Relaxed crystal structures

Ag(NO3)2 (C2/c), relaxed in r2SCAN+rVV10:
{"group": "C2/c", "cell": {"a": 8.279, "b": 9.443, "c": 7.256, "beta": 120.66}, "sites": [["Ag", "4e", 0, 0.0916, 0.25], ["N", "8f", 0.2396, 0.3442, 0.2069], ["O", "8f", 0.1246, 0.0755, 0.6604], ["O", "8f", 0.1449, 0.3715, 0.0185], ["O", "8f", 0.2212, 0.237, 0.2975]]}

Tl3Co(NO2)6 (Fm-3), relaxed in r2SCAN+rVV10:
{"group": "Fm-3", "cell": {"a": 10.55}, "sites": [["Tl", "4a", 0, 0, 0], ["Tl", "8c", 0.25, 0.25, 0.25], ["Co", "4b", 0.5, 0.5, 0.5], ["N", "24e", 0.3174, 0, 0], ["O", "48h", 0, 0.1016, 0.2589]]}

Mn(NO3)2 (Pa-3), relaxed in r2SCAN+rVV10:
{"group": "Pa-3", "cell": {"a": 7.577}, "sites": [["Mn", "4a", 0, 0, 0], ["N", "8c", 0.326, 0.326, 0.326], ["O", "24d", 0.0519, 0.7158, 0.3141]]}

Mn(NO3)2 (Pa-3), relaxed in HSE06+D3:
{"group": "Pa-3", "cell": {"a": 7.652}, "sites": [["Mn", "4a", 0, 0, 0], ["N", "8c", 0.3271, 0.3271, 0.3271], ["O", "24d", 0.0545, 0.7174, 0.3185]]}

K2Ni(NO3)4 (Cc), relaxed in r2SCAN+rVV10:
{"group": "Cc", "cell": {"a": 16.654, "b": 6.868, "c": 8.961, "beta": 98.86}, "sites": [["K", "4a", 0, 0.127, 0], ["K", "4a", 0.2, 0.3396, 0.4324], ["Ni", "4a", 0.3211, 0.1584, 0.8259], ["N", "4a", 0.0018, 0.4232, 0.3614], ["N", "4a", 0.145, 0.1688, 0.7492], ["N", "4a", 0.2748, 0.1693, 0.1241], ["N", "4a", 0.3778, 0.4563, 0.73], ["O", "4a", 0.0135, 0.2616, 0.3068], ["O", "4a", 0.0585, 0.4598, 0.8967], ["O", "4a", 0.0923, 0.1754, 0.6358], ["O", "4a", 0.1377, 0.0709, 0.8618], ["O", "4a", 0.21, 0.2704, 0.7463], ["O", "4a", 0.2436, 0.3278, 0.0905], ["O", "4a", 0.277, 0.1058, 0.258], ["O", "4a", 0.305, 0.0637, 0.0325], ["O", "4a", 0.357, 0.3129, 0.6433], ["O", "4a", 0.36, 0.4408, 0.8631], ["O", "4a", 0.4148, 0.4036, 0.1923], ["O", "4a", 0.4312, 0.0247, 0.8846]]}

Cs2Ni(NO3)4 (P-1), relaxed in r2SCAN+rVV10:
{"group": "P-1", "cell": {"a": 6.074, "b": 7.654, "c": 13.075, "alpha": 89.09, "beta": 79.4, "gamma": 72.68}, "sites": [["Cs", "2i", 0.1723, 0.2185, 0.0981], ["Cs", "2i", 0.3532, 0.2987, 0.4211], ["Ni", "2i", 0.44, 0.7661, 0.2349], ["N", "2i", 0.0025, 0.88, 0.3787], ["N", "2i", 0.2382, 0.4684, 0.7054], ["N", "2i", 0.303, 0.6523, 0.0906], ["N", "2i", 0.308, 0.9589, 0.8115], ["O", "2i", 0.0642, 0.7161, 0.3997], ["O", "2i", 0.0905, 0.5914, 0.6741], ["O", "2i", 0.128, 0.9372, 0.3029], ["O", "2i", 0.1756, 0.0081, 0.5723], ["O", "2i", 0.1706, 0.065, 0.881], ["O", "2i", 0.2237, 0.425, 0.7996], ["O", "2i", 0.2412, 0.5963, 0.0175], ["O", "2i", 0.3105, 0.7982, 0.8], ["O", "2i", 0.2991, 0.5773, 0.1777], ["O", "2i", 0.3801, 0.7916, 0.0845], ["O", "2i", 0.4259, 0.3747, 0.6441], ["O", "2i", 0.4617, 0.0123, 0.7474]]}

Cs3Co(NO2)6 (Fm-3), relaxed in r2SCAN+rVV10:
{"group": "Fm-3", "cell": {"a": 11.044}, "sites": [["Cs", "4a", 0, 0, 0], ["Cs", "8c", 0.25, 0.25, 0.25], ["Co", "4b", 0.5, 0.5, 0.5], ["N", "24e", 0.3251, 0, 0], ["O", "48h", 0, 0.097, 0.2692]]}

GdO(NO2) (Aem2), relaxed in r2SCAN+rVV10:
{"group": "Aem2", "cell": {"a": 8.01, "b": 5.811, "c": 5.567}, "sites": [["Gd", "4c", 0.1403, 0.25, 0], ["N", "4c", 0.313, 0.25, 0.5486], ["O", "4a", 0, 0, 0.2483], ["O", "8d", 0.3277, 0.0707, 0.4259]]}

GdO(NO2) (Cmme), relaxed in r2SCAN+rVV10:
{"group": "Cmme", "cell": {"a": 5.632, "b": 5.575, "c": 8.783}, "sites": [["Gd", "4g", 0, 0.25, 0.1272], ["N", "4g", 0, 0.25, 0.611], ["O", "4a", 0.25, 0, 0], ["O", "8m", 0, 0.0618, 0.6895]]}
